Relaxed structures from a DFT study of SiN(C(CH3)(NCH3))(CH3) adsorbed on Co(0001)

They can include metastable forms and reference structures, such as a clean host or a free molecule. Learned potentials proposed many of the starting structures, and made any amorphous part.

A slab (C4Co64H9N2Si, net moment 102.2 μB), relaxed in rev-vdW-DF2 with the first 32 atoms held:
80
Lattice="9.913 0 0 -4.9565 8.5849 0 0 0 25" pbc="T T F"
Co 0 1.431 6
Co 2.478 1.431 6
Co 4.957 1.431 6
Co 7.435 1.431 6
Co -1.239 3.577 6
Co 1.239 3.577 6
Co 3.717 3.577 6
Co 6.196 3.577 6
Co -2.478 5.723 6
Co 0 5.723 6
Co 2.478 5.723 6
Co 4.957 5.723 6
Co -3.717 7.87 6
Co -1.239 7.87 6
Co 1.239 7.87 6
Co 3.717 7.87 6
Co 1.239 0.715 8.001
Co 3.717 0.715 8.001
Co 6.196 0.715 8.001
Co 8.674 0.715 8.001
Co 0 2.862 8.001
Co 2.478 2.862 8.001
Co 4.957 2.862 8.001
Co 7.435 2.862 8.001
Co -1.239 5.008 8.001
Co 1.239 5.008 8.001
Co 3.717 5.008 8.001
Co 6.196 5.008 8.001
Co -2.478 7.154 8.001
Co 0 7.154 8.001
Co 2.478 7.154 8.001
Co 4.957 7.154 8.001
Co 0.003 1.432 10.036
Co 7.429 1.421 10.041
Co -1.226 3.57 10.03
Co 6.205 3.573 10.016
Co -2.466 5.72 10.029
Co 0.017 5.695 10.005
Co 2.472 5.733 10.026
Co 4.967 5.725 10.023
Co -3.712 7.87 10.027
Co -1.232 7.873 9.999
Co 3.717 7.87 10.039
Co 2.49 1.435 10.054
Co 4.956 1.434 10.072
Co 1.267 3.564 10.072
Co 3.716 3.572 10.055
Co 1.238 7.877 10.06
Co 7.448 2.879 11.949
Co 3.709 5.071 11.94
Co -0.081 7.078 11.947
Co 3.702 0.646 12.03
Co 1.227 0.713 11.964
Co 8.682 0.725 11.979
Co 0.027 2.863 11.985
Co 4.964 2.962 12.013
Co -1.243 4.991 11.972
Co 1.243 5.003 11.982
Co 6.204 5.029 11.961
Co -2.489 7.152 11.962
Co 2.519 7.172 12.027
Co 4.966 7.165 11.973
Co 6.188 0.777 12.053
Co 2.548 2.814 12.116
N 3.923 2.574 13.621
Si 1.099 7.664 13.73
C 4.151 1.178 13.892
N 5.598 0.839 14.019
H 3.535 4.498 14.404
H 6.424 2.697 14.654
C 3.609 3.46 14.762
H 2.245 0.82 14.858
C 3.305 0.558 14.994
H 7.42 1.259 14.989
C 6.39 1.643 14.974
H -1.569 8.048 14.972
H 2.647 3.193 15.231
H 4.401 3.413 15.528
H 3.628 0.909 15.993
H 5.963 1.574 15.99

A slab (C4Co64H9N2Si, net moment 102.7 μB), relaxed in rev-vdW-DF2 with the first 32 atoms held:
80
Lattice="9.913 0 0 -4.9565 8.5849 0 0 0 25" pbc="T T F"
Co 0 1.431 6
Co 2.478 1.431 6
Co 4.957 1.431 6
Co 7.435 1.431 6
Co -1.239 3.577 6
Co 1.239 3.577 6
Co 3.717 3.577 6
Co 6.196 3.577 6
Co -2.478 5.723 6
Co 0 5.723 6
Co 2.478 5.723 6
Co 4.957 5.723 6
Co -3.717 7.87 6
Co -1.239 7.87 6
Co 1.239 7.87 6
Co 3.717 7.87 6
Co 1.239 0.715 8.001
Co 3.717 0.715 8.001
Co 6.196 0.715 8.001
Co 8.674 0.715 8.001
Co 0 2.862 8.001
Co 2.478 2.862 8.001
Co 4.957 2.862 8.001
Co 7.435 2.862 8.001
Co -1.239 5.008 8.001
Co 1.239 5.008 8.001
Co 3.717 5.008 8.001
Co 6.196 5.008 8.001
Co -2.478 7.154 8.001
Co 0 7.154 8.001
Co 2.478 7.154 8.001
Co 4.957 7.154 8.001
Co 0.01 1.399 9.98
Co 4.959 1.429 10.03
Co 7.442 1.429 10.029
Co -1.248 3.594 10.026
Co 1.26 3.565 10.048
Co 6.193 3.573 10.041
Co -0.019 5.723 10.026
Co 2.511 5.73 9.98
Co 4.972 5.712 10.043
Co -3.7 7.861 10.043
Co -1.237 7.874 10.041
Co 1.245 7.864 10.029
Co 3.729 7.863 10.032
Co 2.475 1.464 10.076
Co 3.687 3.564 10.076
Co -2.464 5.715 10.059
Co -0.067 2.731 11.902
Co 1.319 5.132 11.902
Co 1.249 0.716 11.979
Co 3.707 0.727 11.968
Co 6.199 0.714 11.961
Co 8.669 0.693 11.966
Co 4.941 2.864 11.968
Co 7.426 2.857 11.987
Co 3.722 4.999 11.979
Co 6.215 4.999 11.991
Co -2.461 7.142 11.991
Co 4.972 7.145 11.983
Co -0.001 7.164 11.987
Co 2.495 7.169 11.966
Co -1.206 4.989 12.082
Co 2.376 2.921 12.542
Si 0.378 4.074 13.54
H 4.473 1.685 14.068
N 2.706 2.73 14.539
C 3.924 2.029 14.959
N 0.784 3.837 15.241
H 4.605 2.69 15.523
C 1.944 3.171 15.524
H 3.699 1.137 15.568
H -0.97 4.824 15.767
C -0.118 4.346 16.273
H -0.514 3.537 16.907
H 0.368 5.105 16.905
C 2.322 2.956 16.965
H 2.386 1.879 17.186
H 3.315 3.382 17.167
H 1.606 3.406 17.657

A slab (C4Co64H9N2Si, net moment 102.3 μB), relaxed in rev-vdW-DF2 with the first 32 atoms held:
80
Lattice="9.913 0 0 -4.9565 8.5849 0 0 0 25" pbc="T T F"
Co 0 1.431 6
Co 2.478 1.431 6
Co 4.957 1.431 6
Co 7.435 1.431 6
Co -1.239 3.577 6
Co 1.239 3.577 6
Co 3.717 3.577 6
Co 6.196 3.577 6
Co -2.478 5.723 6
Co 0 5.723 6
Co 2.478 5.723 6
Co 4.957 5.723 6
Co -3.717 7.87 6
Co -1.239 7.87 6
Co 1.239 7.87 6
Co 3.717 7.87 6
Co 1.239 0.715 8.001
Co 3.717 0.715 8.001
Co 6.196 0.715 8.001
Co 8.674 0.715 8.001
Co 0 2.862 8.001
Co 2.478 2.862 8.001
Co 4.957 2.862 8.001
Co 7.435 2.862 8.001
Co -1.239 5.008 8.001
Co 1.239 5.008 8.001
Co 3.717 5.008 8.001
Co 6.196 5.008 8.001
Co -2.478 7.154 8.001
Co 0 7.154 8.001
Co 2.478 7.154 8.001
Co 4.957 7.154 8.001
Co 0.011 1.432 10.025
Co 2.488 1.435 10.03
Co 4.961 1.418 10.011
Co 7.435 1.419 10.004
Co -1.225 3.584 10.009
Co 1.246 3.579 10.029
Co 6.197 3.578 10.044
Co -2.489 5.713 10.043
Co 0.005 5.731 10.03
Co 2.491 5.718 10.042
Co -3.723 7.86 10.04
Co -1.243 7.866 10.033
Co 1.239 7.873 10.038
Co 3.743 7.858 10.04
Co 3.718 3.618 10.05
Co 4.958 5.716 10.124
Co 8.688 0.731 11.932
Co 2.442 7.168 11.932
Co 1.243 0.719 11.971
Co 3.697 0.704 11.974
Co 6.187 0.738 11.976
Co 4.872 2.797 11.955
Co 7.549 2.83 11.952
Co 0.029 2.86 11.966
Co 2.475 2.869 11.976
Co -1.212 5.004 11.966
Co 1.228 4.997 11.965
Co -2.477 7.151 11.962
Co -0.012 7.159 11.971
Co 6.244 4.983 12.067
Co 4.96 7.186 12.09
Co 3.7 5.016 12.215
Si 6.248 3.086 13.696
N 4.101 6.422 13.715
N 5.862 4.85 14.064
C 4.431 5.125 14.09
H 3.005 8.162 14.211
C 3.207 7.164 14.629
H -3.351 6.716 14.797
H 2.245 6.658 14.803
H -2.196 5.36 14.916
C -3.252 5.643 15.022
H 2.579 4.529 15.055
H 3.906 3.364 15.201
C 3.663 4.435 15.197
H 3.723 7.297 15.597
H 6.333 5.448 16.058
H 3.927 4.855 16.186

A slab (C4Co64H9N2Si, net moment 102.7 μB), relaxed in rev-vdW-DF2 with the first 32 atoms held:
80
Lattice="9.913 0 0 -4.9565 8.5849 0 0 0 25" pbc="T T F"
Co 0 1.431 6
Co 2.478 1.431 6
Co 4.957 1.431 6
Co 7.435 1.431 6
Co -1.239 3.577 6
Co 1.239 3.577 6
Co 3.717 3.577 6
Co 6.196 3.577 6
Co -2.478 5.723 6
Co 0 5.723 6
Co 2.478 5.723 6
Co 4.957 5.723 6
Co -3.717 7.87 6
Co -1.239 7.87 6
Co 1.239 7.87 6
Co 3.717 7.87 6
Co 1.239 0.715 8.001
Co 3.717 0.715 8.001
Co 6.196 0.715 8.001
Co 8.674 0.715 8.001
Co 0 2.862 8.001
Co 2.478 2.862 8.001
Co 4.957 2.862 8.001
Co 7.435 2.862 8.001
Co -1.239 5.008 8.001
Co 1.239 5.008 8.001
Co 3.717 5.008 8.001
Co 6.196 5.008 8.001
Co -2.478 7.154 8.001
Co 0 7.154 8.001
Co 2.478 7.154 8.001
Co 4.957 7.154 8.001
Co 2.483 1.426 10.029
Co 4.961 1.425 10.035
Co 7.438 1.43 10.029
Co 1.223 3.559 10.041
Co 3.72 3.576 10.031
Co 6.203 3.572 10.033
Co -2.457 5.709 10.049
Co 2.486 5.728 10.017
Co 4.964 5.718 10.032
Co -3.721 7.862 10.026
Co -1.239 7.864 10.019
Co 1.25 7.862 10.025
Co 3.719 7.865 10.042
Co 0.002 1.448 10.054
Co -1.209 3.58 10.087
Co -0.001 5.716 10.07
Co 1.25 0.694 11.951
Co 3.719 0.72 11.973
Co 6.195 0.717 11.972
Co 8.657 0.695 11.953
Co 2.501 2.849 11.961
Co 7.407 2.846 11.959
Co 4.954 2.856 11.978
Co 1.325 4.959 11.976
Co 3.73 5.003 11.975
Co 6.177 5.002 11.959
Co 2.471 7.144 11.992
Co 4.951 7.143 11.971
Co -2.487 7.169 11.953
Co -0.018 7.239 11.992
Co 0.007 2.842 12.126
Co -1.281 4.998 12.094
Si 0.34 5.901 13.715
N -0.24 2.792 14.111
N -1.234 4.892 14.235
H 1.182 1.263 14.262
H -2.26 6.711 14.445
H -0.439 0.792 14.827
C 0.293 1.617 14.811
C -0.965 3.642 14.794
H 6.668 5.281 14.829
C -2.241 5.724 14.93
H 0.613 1.854 15.838
H -1.997 5.869 15.995
C -1.496 3.347 16.169
H 7.345 3.58 16.213
H 8.54 2.293 16.431
H -0.994 3.963 16.933

A slab (C4Co64H9N2Si, net moment 102.3 μB), relaxed in rev-vdW-DF2 with the first 32 atoms held:
80
Lattice="9.913 0 0 -4.9565 8.5849 0 0 0 25" pbc="T T F"
Co 0 1.431 6
Co 2.478 1.431 6
Co 4.957 1.431 6
Co 7.435 1.431 6
Co -1.239 3.577 6
Co 1.239 3.577 6
Co 3.717 3.577 6
Co 6.196 3.577 6
Co -2.478 5.723 6
Co 0 5.723 6
Co 2.478 5.723 6
Co 4.957 5.723 6
Co -3.717 7.87 6
Co -1.239 7.87 6
Co 1.239 7.87 6
Co 3.717 7.87 6
Co 1.239 0.715 8.001
Co 3.717 0.715 8.001
Co 6.196 0.715 8.001
Co 8.674 0.715 8.001
Co 0 2.862 8.001
Co 2.478 2.862 8.001
Co 4.957 2.862 8.001
Co 7.435 2.862 8.001
Co -1.239 5.008 8.001
Co 1.239 5.008 8.001
Co 3.717 5.008 8.001
Co 6.196 5.008 8.001
Co -2.478 7.154 8.001
Co 0 7.154 8.001
Co 2.478 7.154 8.001
Co 4.957 7.154 8.001
Co 0.005 1.425 10.049
Co 2.478 1.438 10.046
Co 4.957 1.432 10.031
Co 7.426 1.442 9.995
Co -1.236 3.583 10.01
Co 3.723 3.58 10.021
Co 6.197 3.587 10.033
Co -2.473 5.732 10.039
Co 4.97 5.739 10.028
Co -1.231 7.862 10.032
Co 1.245 7.869 10.037
Co 3.725 7.851 10.031
Co 1.235 3.566 10.072
Co 0.016 5.709 10.052
Co 2.459 5.705 10.061
Co -3.712 7.887 10.064
Co 8.583 0.711 11.946
Co 3.773 5.04 11.938
Co 3.745 0.704 11.957
Co 6.188 0.707 11.973
Co -0.07 2.826 12.03
Co 2.575 2.893 12.013
Co 4.985 2.857 11.965
Co 7.436 2.857 11.956
Co -1.247 5.002 11.967
Co 6.217 5.008 11.98
Co 0.02 7.124 11.976
Co 2.47 7.136 11.978
Co 4.989 7.146 12.038
Co -2.452 7.152 11.987
Co 1.276 0.76 12.056
Co 1.236 4.939 12.108
N 1.726 3.649 13.609
Si 9.669 0.046 13.763
C 0.631 2.754 13.887
N 1.059 1.328 14.017
H 3.196 4.957 14.382
H 3.085 1.542 14.643
C 2.347 4.359 14.747
H -0.627 4.229 14.854
C 2.156 1.047 14.968
H -1.234 2.563 14.971
C -0.326 3.18 14.991
H -2.619 8.548 14.986
H 1.634 5.044 15.235
H 2.725 3.647 15.499
H 1.887 1.385 15.984
H 0.141 3.077 15.989
